Relaxed surfaces of CoSn (P6/mmm)

Miller indices refer to the conventional cell with roughly a = 5.3 Å, c = 4.2 Å. A slab's termination, or an adsorbate's site, needn't be the most stable one. Unless it was free, the lattice is the bulk crystal's, which may come from another functional.

A (0001) slab (24 Co and 24 Sn atoms), relaxed in r2SCAN:
48
Lattice="5.2991 0 0 -0.2455 9.032 0 0 0 31.4236" pbc="T T F"
Sn 5.106 5.878 7.12
Sn 2.474 7.67 7.12
Sn 0.013 0.015 9.064
Sn 2.514 4.501 9.064
Co 1.141 6.774 9.246
Co 2.678 0.073 9.27
Co 3.913 2.258 9.331
Co 5.148 4.443 9.27
Co 3.79 6.774 9.252
Co 1.263 2.258 9.358
Sn 2.593 1.511 11.448
Sn -0.066 3.005 11.448
Sn 5.118 6.03 11.382
Sn 2.462 7.518 11.382
Co 1.263 2.258 13.587
Co 3.913 2.258 13.585
Co -0.121 4.528 13.566
Sn 2.527 4.519 13.556
Co 1.141 6.774 13.555
Co 3.79 6.774 13.557
Sn -0.246 9.029 13.556
Co 2.403 9.02 13.566
Sn 2.595 1.512 15.719
Sn -0.068 3.004 15.719
Sn 5.122 6.028 15.705
Sn 2.459 7.52 15.705
Co 1.141 6.774 17.839
Co 3.79 6.774 17.837
Sn 0 0.003 17.868
Co 2.651 0.012 17.857
Co 1.263 2.258 17.867
Co 3.913 2.258 17.869
Sn 2.527 4.513 17.868
Co 5.175 4.504 17.857
Sn 2.592 1.514 20.042
Sn -0.065 3.002 20.042
Sn 5.12 6.027 19.976
Sn 2.46 7.521 19.976
Co 1.141 6.774 22.093
Co 3.79 6.774 22.066
Co 1.263 2.258 22.173
Co 3.913 2.258 22.179
Co -0.094 4.589 22.154
Co 2.375 8.959 22.154
Sn 2.539 4.531 22.361
Sn 5.041 9.017 22.361
Sn 2.58 1.361 24.306
Sn -0.053 3.155 24.306

A (10-10) slab (18 Co and 18 Sn atoms), relaxed in r2SCAN:
36
Lattice="5.2991 0 0 0 8.5718 0 0 0 27.8281" pbc="T T F"
Sn 0.048 4.286 7.134
Co 2.684 4.286 7.299
Sn 2.707 2.067 8.422
Sn 2.707 6.505 8.422
Co 1.425 0 9.441
Co 1.407 4.286 9.423
Co 4.047 4.286 9.408
Co 3.968 0 9.515
Sn 0.061 2.128 10.03
Sn 0.061 6.443 10.03
Co 0.127 4.286 11.629
Sn 2.775 4.286 11.621
Co 0.143 0 11.668
Sn 2.779 0 11.721
Sn 0.181 2.143 13.133
Sn 0.181 6.428 13.133
Co 4.168 0 13.942
Co 1.513 4.286 13.879
Co 4.149 4.286 13.886
Co 1.505 0 13.95
Sn 2.838 2.143 14.696
Sn 2.838 6.429 14.696
Sn 0.24 4.286 16.108
Sn 0.244 0 16.208
Co 2.891 0 16.199
Co 2.876 4.286 16.161
Sn 2.958 2.158 17.799
Sn 2.958 6.414 17.799
Co 4.35 4.286 18.313
Co 1.611 0 18.406
Co 4.27 0 18.421
Co 1.594 4.286 18.388
Sn 0.311 2.219 19.406
Sn 0.311 6.353 19.406
Co 0.335 0 20.529
Sn 2.971 0 20.694

A (20-21) slab (18 Co and 18 Sn atoms), relaxed in r2SCAN:
36
Lattice="5.2991 0 0 2.5268 9.6887 0 0 0 24.9491" pbc="T T F"
Sn 2.55 6.472 7.035
Sn 5.288 3.829 7.444
Sn 2.656 1.266 7.531
Co 2.634 3.88 7.516
Co 6.488 8.624 7.592
Co 3.939 8.626 7.728
Sn 5.329 0.62 9.041
Co 1.401 2.801 9.459
Co 4.004 2.793 9.458
Sn 5.344 7.472 9.521
Co 2.723 7.614 9.496
Sn 2.71 5.049 9.822
Sn 5.361 4.3 11.135
Sn 2.754 1.664 11.401
Co 5.405 1.704 11.437
Co 6.705 6.524 11.541
Co 4.043 6.515 11.551
Sn 2.708 8.786 11.784
Sn 5.363 8.068 13.167
Co 4.139 0.641 13.41
Co 1.501 0.651 13.4
Co 5.438 5.462 13.514
Sn 2.791 5.501 13.55
Sn 5.482 2.866 13.816
Sn 2.835 2.116 15.128
Sn 2.727 9.384 15.432
Co 1.541 4.371 15.493
Co 4.144 4.365 15.492
Co 5.348 9.24 15.455
Sn 5.515 6.546 15.91
Co 4.133 8.228 17.225
Co 2.912 3.285 17.436
Sn 2.889 5.899 17.421
Co 6.883 8.227 17.355
Sn 5.557 3.335 17.506
Sn 3.006 0.693 17.914

A (11-20) slab (24 Co and 24 Sn atoms), relaxed in r2SCAN:
48
Lattice="8.5718 0 0 0 9.2489 0 0 0 24.6297" pbc="T T F"
Co 0 2.406 7.596
Co 4.286 6.842 7.596
Sn 2.276 1.569 8.188
Sn 6.296 1.569 8.188
Sn 2.01 7.68 8.189
Sn 6.561 7.68 8.189
Co 0 0.084 8.484
Sn 4.286 4.52 8.452
Sn 0 4.729 8.451
Co 4.286 9.165 8.485
Co 4.286 2.293 9.621
Co 0 6.956 9.621
Co 0 2.293 9.816
Co 4.286 6.956 9.816
Sn 4.286 0.052 11.011
Sn 2.198 3.087 10.972
Sn 6.374 3.087 10.972
Sn 2.088 6.162 10.973
Sn 6.483 6.162 10.973
Sn 0 9.196 11.011
Co 0 4.597 11.051
Co 4.286 4.652 11.051
Co 0 2.28 12.268
Co 4.286 6.969 12.269
Co 4.286 2.345 12.361
Co 0 6.904 12.361
Co 4.286 0.027 13.579
Sn 0 4.572 13.619
Sn 4.286 4.677 13.619
Co 0 9.222 13.579
Sn 2.088 1.537 13.657
Sn 6.483 1.537 13.657
Sn 2.198 7.711 13.658
Sn 6.374 7.711 13.658
Co 4.286 2.331 14.814
Co 0 6.917 14.814
Co 0 2.331 15.009
Co 4.286 6.917 15.009
Co 4.286 4.54 16.145
Co 0 4.709 16.145
Sn 0 0.104 16.178
Sn 4.286 9.144 16.178
Sn 2.01 3.056 16.441
Sn 6.561 3.056 16.441
Sn 2.276 6.194 16.441
Sn 6.296 6.194 16.441
Co 4.286 2.217 17.033
Co 0 7.031 17.034
